Relaxed surfaces of TiGe4Hg10Te20 (I-4)

Miller indices refer to the conventional cell with roughly a = 13.7 Å, c = 12.1 Å. A slab's termination, or an adsorbate's site, needn't be the most stable one. Unless it was free, the lattice is the bulk crystal's, which may come from another functional.

A (001) slab (8 Ge, 20 Hg, 40 Te and 2 Ti atoms), relaxed in r2SCAN+rVV10 with the first 25 atoms held:
70
Lattice="13.722 0 0 0 13.722 0 0 0 26.7962" pbc="T T F"
Te 0.632 4.482 11.947
Te 4.833 6.412 11.911
Te 8.889 7.309 11.911
Te 13.09 9.239 11.947
Te 2.106 1.011 11.973
Te 6.096 1.726 11.989
Te 10.35 3.793 11.964
Te 3.372 9.929 11.964
Te 7.626 11.996 11.989
Te 11.616 12.711 11.973
Hg 10.953 1.391 13.304
Hg 2.769 12.331 13.304
Hg 5.47 4.092 13.429
Hg 0 6.861 13.367
Hg 8.252 9.63 13.429
Te 8.587 0.765 14.744
Te 5.135 12.957 14.744
Te 13.273 2.028 14.823
Te 3.068 3.489 14.769
Te 7.872 4.755 14.761
Te 11.343 6.229 14.787
Te 2.379 7.493 14.787
Te 5.85 8.967 14.761
Te 10.654 10.233 14.769
Te 0.449 11.694 14.823
Hg 1.38 2.79 8.487
Te 11.779 5.948 8.548
Te 1.943 7.774 8.548
Hg 12.342 10.932 8.487
Te 9.113 0.566 8.679
Te 12.538 2.055 8.702
Te 7.381 4.893 8.679
Te 6.341 8.829 8.679
Te 1.184 11.667 8.702
Te 4.609 13.156 8.679
Te 3.939 3.46 8.754
Te 9.783 10.262 8.754
Hg 8.236 2.729 10.234
Ti 6.861 6.861 10.244
Hg 5.486 10.993 10.234
Ge 4.158 1.316 10.32
Ge 12.291 4.196 10.301
Hg 2.576 5.733 10.297
Hg 11.146 7.989 10.297
Ge 1.43 9.526 10.301
Ge 9.564 12.406 10.32
Hg 0 0 10.403
Hg 3.733 1.192 16.233
Hg 9.989 12.53 16.233
Hg 6.861 6.861 16.306
Ge 8.298 2.759 16.39
Hg 12.701 4.343 16.364
Ge 2.634 5.43 16.445
Ge 11.088 8.292 16.445
Hg 1.021 9.379 16.364
Ge 5.424 10.963 16.39
Ti 0 0 16.491
Te 6.173 2.529 17.959
Te 10.381 2.882 18.034
Te 4.772 5.759 18.049
Te 8.95 7.963 18.049
Te 3.341 10.84 18.034
Te 7.549 11.193 17.959
Hg 6.861 0 18.199
Te 1.927 0.467 18.173
Te 0.917 4.917 18.236
Te 12.805 8.805 18.236
Te 11.795 13.255 18.173
Hg 9.711 5.427 18.275
Hg 4.011 8.295 18.275

A (100) slab (8 Ge, 20 Hg, 40 Te and 2 Ti atoms), relaxed in r2SCAN+rVV10:
70
Lattice="12.1586 0 0 0 13.722 0 0 0 29.1465" pbc="T T F"
Te 1.46 3.208 7.627
Te 11.367 9.583 7.918
Hg 1.447 5.786 8.241
Te 4.62 0.359 8.87
Te 7.64 7.312 8.932
Te 10.486 0.805 9.002
Te 1.411 8.342 9.111
Ge 5.544 11.586 9.125
Hg 11.781 12.149 9.077
Ge -0.001 2.657 9.698
Hg 9.103 9.456 9.902
Te 10.565 4.734 10.062
Te 4.448 5.024 10.244
Te 7.893 11.994 10.214
Hg 5.67 2.563 10.302
Te 1.771 11.446 10.761
Ti 6.169 6.838 10.975
Hg 3.05 0.217 11.262
Hg 12.142 6.814 11.281
Te 4.62 8.957 11.423
Te 1.574 2.483 11.785
Te 7.837 1.71 11.905
Te 10.583 8.943 12.294
Hg 6.291 11.132 12.443
Hg 9.279 4.094 12.516
Ge 0.082 10.931 12.679
Te 10.605 12.941 12.933
Te 7.752 6.414 13.066
Te 1.829 5.882 13.202
Te 4.604 13.12 13.492
Hg 3.19 8.322 13.792
Hg 0.074 1.325 13.922
Ge 6.257 1.366 13.95
Te 4.566 3.34 14.218
Te 7.833 9.965 14.503
Te 1.754 10.618 14.644
Te 10.645 3.521 14.928
Ge 0.178 5.495 15.196
Hg 6.153 5.536 15.225
Hg 9.269 12.261 15.354
Te 10.684 7.463 15.655
Te 7.909 0.979 15.945
Te 1.673 0.447 16.08
Te 4.526 7.642 16.214
Ge 6.161 9.652 16.468
Hg 3.2 2.767 16.63
Hg 0.212 9.451 16.704
Te 4.503 11.64 16.852
Te 1.758 5.151 17.242
Te 7.653 4.378 17.362
Te 10.699 11.626 17.724
Hg 6.063 0.047 17.865
Hg 9.13 6.644 17.884
Ti 0.089 0.023 18.171
Te 7.85 9.137 18.386
Hg 11.75 4.298 18.844
Te 10.528 1.837 18.903
Te 1.814 8.589 18.933
Te 4.486 2.127 19.084
Hg 3.024 11.127 19.244
Ge 6.078 4.204 19.449
Ge 11.623 8.997 20.021
Te 7.49 12.241 20.035
Te 4.407 6.056 20.145
Hg 5.702 8.434 20.07
Te 1.56 13.271 20.215
Te 10.699 6.502 20.277
Hg 7.527 1.075 20.905
Te 5.288 11 21.229
Te 7.54 3.653 21.52

A (001) slab (8 Ge, 20 Hg, 40 Te and 2 Ti atoms), relaxed in r2SCAN+rVV10 with the first 35 atoms held:
70
Lattice="13.722 0 0 0 13.722 0 0 0 25.5436" pbc="T T F"
Hg 4.186 1.382 10.393
Ge 8.235 2.75 10.444
Ge 5.487 10.972 10.444
Hg 9.536 12.34 10.393
Ti 0 0 10.452
Hg 12.34 4.186 10.511
Ge 2.75 5.487 10.461
Hg 6.861 6.861 10.452
Ge 10.972 8.235 10.461
Hg 1.382 9.536 10.511
Te 2.028 0.449 12.036
Te 11.694 13.273 12.036
Te 6.229 2.379 12.072
Te 10.233 3.068 12.089
Te 0.765 5.135 12.114
Te 4.755 5.85 12.098
Te 8.967 7.872 12.098
Te 12.957 8.587 12.114
Te 3.489 10.654 12.089
Te 7.493 11.343 12.072
Hg 9.63 5.47 13.429
Hg 4.092 8.252 13.429
Hg 6.861 0 13.492
Hg 1.391 2.769 13.554
Hg 12.331 10.953 13.554
Te 9.239 0.632 14.912
Te 12.711 2.106 14.886
Te 3.793 3.372 14.894
Te 7.309 4.833 14.948
Te 11.996 6.096 14.869
Te 1.726 7.626 14.869
Te 6.412 8.889 14.948
Te 9.929 10.35 14.894
Te 1.011 11.616 14.886
Te 4.482 13.09 14.912
Hg 0 6.861 6.016
Hg 5.653 4.142 8.53
Hg 8.069 9.58 8.53
Te 8.472 0.663 8.673
Te 3.042 3.494 8.712
Te 8.214 4.922 8.726
Te 5.508 8.8 8.726
Te 10.68 10.228 8.712
Te 5.25 13.059 8.673
Hg 11.095 1.254 8.817
Te 13.635 2.136 8.825
Te 11.421 6.285 8.826
Te 2.301 7.437 8.826
Te 0.087 11.586 8.825
Hg 2.627 12.468 8.817
Hg 2.375 5.297 16.44
Hg 11.347 8.425 16.44
Ge 12.345 4.146 16.542
Ti 6.861 6.861 16.475
Ge 1.377 9.576 16.542
Ge 4.075 1.365 16.622
Hg 7.981 2.401 16.641
Hg 5.741 11.321 16.641
Ge 9.647 12.357 16.622
Hg 0 0 16.694
Te 9.184 6.698 17.942
Te 4.538 7.024 17.942
Te 10.122 4.035 18.041
Te 3.6 9.687 18.041
Te 2.264 0.542 18.206
Te 11.458 13.18 18.206
Te 5.853 2.132 18.299
Te 0.428 4.627 18.259
Te 13.294 9.095 18.259
Te 7.869 11.59 18.299

A (121) slab (8 Ge, 20 Hg, 40 Te and 2 Ti atoms), relaxed in r2SCAN+rVV10 with the first 25 atoms held:
70
Lattice="11.4501 0 0 1.7668 18.2484 0 0 0 25.2014" pbc="T T F"
Te 1.935 15.626 11.35
Te 5.015 1.093 11.437
Te 10.003 4.695 11.377
Te 3.501 8.296 11.377
Te 8.44 11.98 11.388
Hg 9.738 7.376 12.232
Hg 4.877 3.824 12.303
Hg 3.368 10.992 12.269
Hg 8.222 14.681 12.294
Hg 11.373 0.037 12.373
Te 8.66 0.669 12.85
Te 2.106 4.303 12.828
Te 7.032 7.992 12.846
Te 5.481 15.283 12.831
Te 12.094 11.648 12.88
Hg 7.311 10.704 13.641
Hg 12.295 14.385 13.631
Hg 8.953 3.376 13.664
Hg 2.473 6.966 13.665
Hg 5.816 17.944 13.719
Te 11.344 7.748 14.579
Te 1.492 0.432 14.71
Te 6.395 4.094 14.671
Te 4.798 11.386 14.714
Te 9.753 15.021 14.684
Te 4.156 1.882 7.41
Te 8.958 5.509 7.437
Te 7.302 12.719 7.408
Te 12.303 16.514 7.41
Te 2.485 9.191 7.461
Hg 10.38 0.639 8.724
Hg 2.233 11.618 8.741
Hg 7.338 15.126 8.681
Hg 3.836 4.209 8.772
Hg 8.882 7.9 8.756
Te 11.218 12.803 8.933
Te 4.868 16.427 9.012
Te 7.94 1.774 9.394
Te 1.421 5.416 9.38
Te 6.401 9.036 9.37
Ti 3.247 0.681 9.495
Ge 8.159 4.318 9.544
Ge 1.66 7.968 9.529
Ge 11.529 15.272 9.49
Ge 6.57 11.585 9.569
Te 5.905 5.461 10.248
Te 0.952 1.76 10.32
Te 10.877 9.134 10.297
Te 4.317 12.745 10.296
Te 9.257 16.387 10.26
Ge 1.672 2.999 15.048
Ge 4.971 13.966 15.012
Ge 6.626 6.655 15.051
Ti 11.441 10.313 15.058
Ge 9.971 17.591 15.051
Te 5.928 0.524 15.823
Te 10.81 4.084 15.838
Te 4.297 7.737 15.834
Te 9.148 11.436 15.822
Te 2.69 15.083 15.811
Hg 1.92 12.598 16.387
Hg 9.062 8.839 16.503
Hg 10.237 1.684 16.8
Hg 3.716 5.34 16.799
Hg 6.99 16.411 16.773
Te 1.431 10.148 17.239
Te 6.335 13.924 17.231
Te 3.029 2.86 17.29
Te 8.004 6.539 17.261
Te 11.316 17.448 17.294

A (120) slab (16 Ge, 40 Hg, 80 Te and 4 Ti atoms), relaxed in r2SCAN+rVV10 with the first 50 atoms held:
140
Lattice="12.1586 0 0 0 30.6833 0 0 0 27.6737" pbc="T T F"
Hg 6.139 18.45 12.245
Ge 12.15 0.001 12.297
Hg 9.181 3.074 12.333
Ge 0.008 6.131 12.302
Hg 6.02 6.195 12.342
Hg 9.119 9.205 12.303
Hg 6.02 12.215 12.263
Ge 0.008 12.279 12.304
Hg 9.181 15.336 12.273
Ge 12.15 18.409 12.308
Hg 9.057 21.448 12.308
Ti 0 24.547 12.303
Hg 6.079 24.547 12.303
Hg 9.057 27.645 12.297
Hg 6.139 30.644 12.361
Te 1.62 1.629 13.526
Te 1.662 7.749 13.504
Te 1.646 13.91 13.525
Te 1.637 20.054 13.487
Te 1.584 26.16 13.611
Te 4.442 4.252 13.727
Te 4.434 22.7 13.735
Te 4.46 28.838 13.742
Te 4.417 10.407 13.759
Te 4.496 16.65 13.757
Te 10.521 4.953 13.947
Te 10.539 11.05 13.932
Te 10.513 17.188 13.939
Te 10.575 23.238 13.916
Te 10.496 29.482 13.915
Te 7.699 7.576 14.147
Te 7.663 13.728 14.063
Te 7.725 25.979 14.149
Te 7.742 1.456 14.169
Te 7.716 19.834 14.187
Hg 12.099 3.01 15.331
Hg 3.102 6.131 15.341
Hg 0.059 9.245 15.313
Hg 3.04 0 15.371
Ge 6.088 3.074 15.372
Ge 6.071 9.204 15.376
Hg 2.977 12.243 15.377
Hg 0 15.342 15.371
Ti 6.079 15.342 15.371
Hg 2.977 18.44 15.365
Hg 0.059 21.439 15.429
Ge 6.071 21.479 15.366
Hg 3.102 24.552 15.401
Ge 6.088 27.61 15.37
Hg 12.099 27.673 15.411
Te 2.149 2.193 7.39
Te 4.107 4.169 7.438
Te 2.174 8.378 7.431
Te 4.87 16.328 7.432
Te 2.455 20.782 7.362
Te 2.317 26.834 7.505
Te 4.396 10.036 7.56
Te 4.506 22.596 7.687
Te 4.465 28.593 7.67
Te 7.142 1.288 7.894
Ge 6.555 14.946 9.021
Hg 4.318 18.373 8.984
Hg 3.631 0.167 9.066
Ge 6.376 8.623 9.146
Ti 5.954 3.009 9.194
Hg 3.271 6.193 9.211
Ge 6.407 21.117 9.172
Ge 6.352 27.144 9.237
Hg 3.495 24.65 9.281
Hg 3.876 12.021 9.367
Hg 0.805 20.944 9.544
Hg 0.594 2.658 9.641
Hg 0.648 8.865 9.723
Hg 0.732 27.25 9.801
Te 7.59 10.71 10.388
Hg 0.129 15.287 10.377
Te 7.746 16.935 10.446
Te 7.631 29.215 10.43
Te 7.616 4.668 10.46
Te 7.67 23.123 10.459
Te 10.586 1.241 10.579
Te 10.648 7.384 10.575
Te 10.5 13.337 10.553
Te 10.687 19.74 10.592
Te 10.63 25.877 10.566
Te 4.578 14.194 10.777
Te 1.792 17.254 10.801
Te 4.479 8.009 10.915
Te 4.514 20.278 10.907
Te 4.489 1.883 11.069
Te 1.79 4.661 11.144
Te 1.763 23.15 11.061
Te 4.509 26.49 11.059
Te 1.876 29.392 11.109
Te 1.844 10.852 11.178
Te 7.87 4.544 16.53
Te 7.924 29.036 16.496
Te 10.568 7.322 16.604
Te 7.955 10.496 16.565
Te 10.589 13.398 16.615
Te 7.842 16.738 16.612
Te 10.558 1.196 16.758
Te 10.593 19.61 16.766
Te 7.871 22.634 16.872
Te 10.657 25.694 16.897
Te 4.569 1.821 17.099
Te 4.507 7.964 17.095
Te 4.551 14.012 17.107
Te 4.608 20.148 17.081
Te 4.421 26.552 17.121
Te 1.536 4.537 17.214
Te 1.551 10.673 17.243
Te 1.591 16.765 17.215
Te 1.667 22.954 17.228
Hg 6.208 24.601 17.297
Te 1.51 29.178 17.286
Hg 6.811 12.638 17.872
Hg 6.727 0.34 17.951
Hg 6.673 6.547 18.033
Hg 6.884 18.944 18.129
Hg 9.955 27.867 18.306
Ge 0.272 12.745 18.436
Hg 9.574 15.238 18.393
Ge 0.297 0.582 18.528
Hg 9.35 3.012 18.462
Ti 12.034 6.196 18.48
Ge 0.327 18.771 18.502
Hg 9.711 9.038 18.608
Hg 10.397 21.515 18.69
Ge 0.475 24.943 18.653
Te 1.062 7.917 19.78
Te 10.545 11.295 20.004
Te 10.585 17.292 19.987
Te 10.475 29.852 20.114
Te 8.253 0.827 20.242
Te 10.187 5.036 20.236
Te 8.396 13.054 20.169
Te 10.949 23.561 20.242
Te 8.228 7.012 20.283
Te 8.534 19.107 20.312
